Relaxed structures: Imma BaAg2(011) on Pnma PtSi(100)

3 cells of BaAg2(011) on 4 of PtSi(100), with [31-1] along [021]; the film is strained by +2.6% and −2.9% in the plane and +0.7% along its normal. The learned potential PET-MAD placed the film on the substrate, for up to three pairs of terminations. DFT then relaxed up to 6 Å on each side of the interface, with the rest of the substrate held and the rest of the film rigid, and the same atoms of each slab alone.

The interface (24 Ag, 12 Ba, 40 Pt and 40 Si atoms), relaxed in r2SCAN+rVV10:
116
Lattice="7.2123 5.9317 0 -7.2123 5.9317 0 0 0 38.4" pbc="T T F"
Si -6.319 6.442 7.165
Si -2.713 6.442 7.165
Si 0.893 6.442 7.165
Si 4.499 6.442 7.165
Pt -0.911 1.81 7.98
Pt -4.517 7.742 7.98
Pt -0.911 7.742 7.98
Pt 2.695 7.742 7.98
Pt -2.712 4.213 8.087
Pt 0.895 4.213 8.087
Pt 4.501 4.213 8.087
Pt 0.895 10.145 8.087
Si -4.513 5.472 8.929
Si -0.907 5.472 8.929
Si 2.7 5.472 8.929
Si 6.306 5.472 8.929
Si -2.709 2.467 9.761
Si 0.897 2.467 9.761
Si -2.709 8.399 9.761
Si 0.897 8.399 9.761
Pt -0.907 1.109 10.817
Pt -4.513 7.041 10.817
Pt -0.907 7.041 10.817
Pt 2.699 7.041 10.817
Pt -2.712 4.755 10.906
Pt 0.894 4.755 10.906
Pt 4.5 4.755 10.906
Pt 0.894 10.687 10.906
Si -0.907 3.408 11.781
Si 2.699 3.408 11.781
Si -0.907 9.34 11.781
Si 2.699 9.34 11.781
Si -6.311 6.422 12.647
Si -2.705 6.422 12.647
Si 0.902 6.422 12.647
Si 4.508 6.422 12.647
Pt -0.902 1.819 13.614
Pt -4.508 7.751 13.614
Pt -0.901 7.751 13.614
Pt 2.705 7.751 13.614
Pt -2.705 4.113 13.671
Pt 0.902 4.113 13.671
Pt 4.508 4.113 13.671
Pt 0.902 10.044 13.671
Si -4.508 5.441 14.637
Si -0.902 5.441 14.637
Si 2.705 5.441 14.637
Si 6.311 5.441 14.637
Si -2.715 2.506 15.5
Si 0.897 2.559 15.517
Si 0.886 8.44 15.501
Si -2.725 8.493 15.518
Pt -0.891 1.198 16.334
Pt -4.523 7.139 16.319
Pt -0.945 7.13 16.332
Pt -2.719 4.821 16.408
Pt 2.687 7.117 16.368
Pt 0.896 10.754 16.41
Pt 0.894 4.854 16.517
Pt 4.497 4.855 16.517
Si -0.876 3.481 17.519
Si -0.932 9.416 17.524
Si 2.702 9.369 17.486
Si 2.701 3.52 17.598
Si -6.293 6.325 18.3
Si -2.699 6.327 18.297
Si 0.922 6.343 18.445
Si 4.518 6.345 18.446
Pt -0.844 1.693 19.122
Pt -4.496 7.583 19.09
Pt -0.928 7.62 19.119
Pt -2.684 4.075 19.233
Pt 2.72 7.652 19.21
Pt 0.904 10.007 19.237
Pt 0.951 4.125 19.442
Pt 4.49 4.123 19.432
Si -4.495 5.363 20.219
Si -1.004 5.461 20.277
Si 6.437 5.465 20.283
Si 2.719 5.534 20.447
Ba -2.224 2.445 21.916
Ba 0.403 8.378 21.92
Ba 2.693 2.426 22.047
Ag 5.013 4.769 22.239
Ag 0.373 4.766 22.257
Ag -4.516 4.882 22.701
Ag -7.038 6.027 22.973
Ag -1.998 6.035 22.972
Ag 2.695 5.975 23.108
Ag 0.261 2.75 24.325
Ag -2.086 8.691 24.32
Ag 2.695 8.549 24.425
Ag -2.172 3.935 25.258
Ag 2.69 3.955 25.265
Ag 0.35 9.871 25.254
Ba 0.216 6.247 25.434
Ba 5.168 6.243 25.432
Ba -4.514 6.377 25.517
Ba 0.286 2.911 27.801
Ba -2.118 8.843 27.801
Ba 2.691 8.843 27.801
Ag -2.113 5.305 27.895
Ag 2.696 5.305 27.895
Ag 0.292 11.236 27.895
Ag -4.516 6.407 28.906
Ag 0.292 6.407 28.906
Ag 5.1 6.407 28.906
Ag -2.115 3.021 30.206
Ag 2.693 3.021 30.206
Ag 0.289 8.953 30.206
Ag -4.52 4.216 30.819
Ag 0.288 4.216 30.819
Ag 5.096 4.216 30.819
Ba 0.289 0.628 31.263
Ba -2.115 6.559 31.263
Ba 2.693 6.559 31.263

The strained slab of Imma BaAg2(011) alone (24 Ag and 12 Ba atoms), relaxed in r2SCAN+rVV10:
36
Lattice="7.2123 5.9317 0 -7.2123 5.9317 0 0 0 22.4" pbc="T T F"
Ba -2.12 2.622 6.588
Ba 2.69 2.628 6.583
Ba 0.286 8.555 6.588
Ag -4.523 4.939 6.994
Ag 0.284 4.938 7.001
Ag 5.095 4.939 7.002
Ag 0.287 0.257 7.57
Ag -2.12 6.188 7.569
Ag 2.689 6.18 7.583
Ag 0.286 2.772 8.923
Ag -2.121 8.702 8.923
Ag 2.689 8.705 8.923
Ag -2.119 3.897 9.921
Ag 2.689 3.905 9.914
Ag 0.283 9.829 9.921
Ba -4.524 6.267 10.007
Ba 0.281 6.27 10.011
Ba 5.095 6.271 10.011
Ba 0.281 2.941 12.387
Ba -2.123 8.873 12.387
Ba 2.685 8.873 12.387
Ag -2.118 5.335 12.481
Ag 2.69 5.335 12.481
Ag 0.286 11.266 12.481
Ag -4.522 6.436 13.492
Ag 0.286 6.436 13.492
Ag 5.095 6.436 13.492
Ag -2.12 3.051 14.792
Ag 2.688 3.051 14.792
Ag 0.284 8.982 14.792
Ag -4.525 4.246 15.405
Ag 0.283 4.246 15.405
Ag 5.091 4.246 15.405
Ba 0.284 0.657 15.849
Ba -2.12 6.589 15.849
Ba 2.688 6.589 15.849
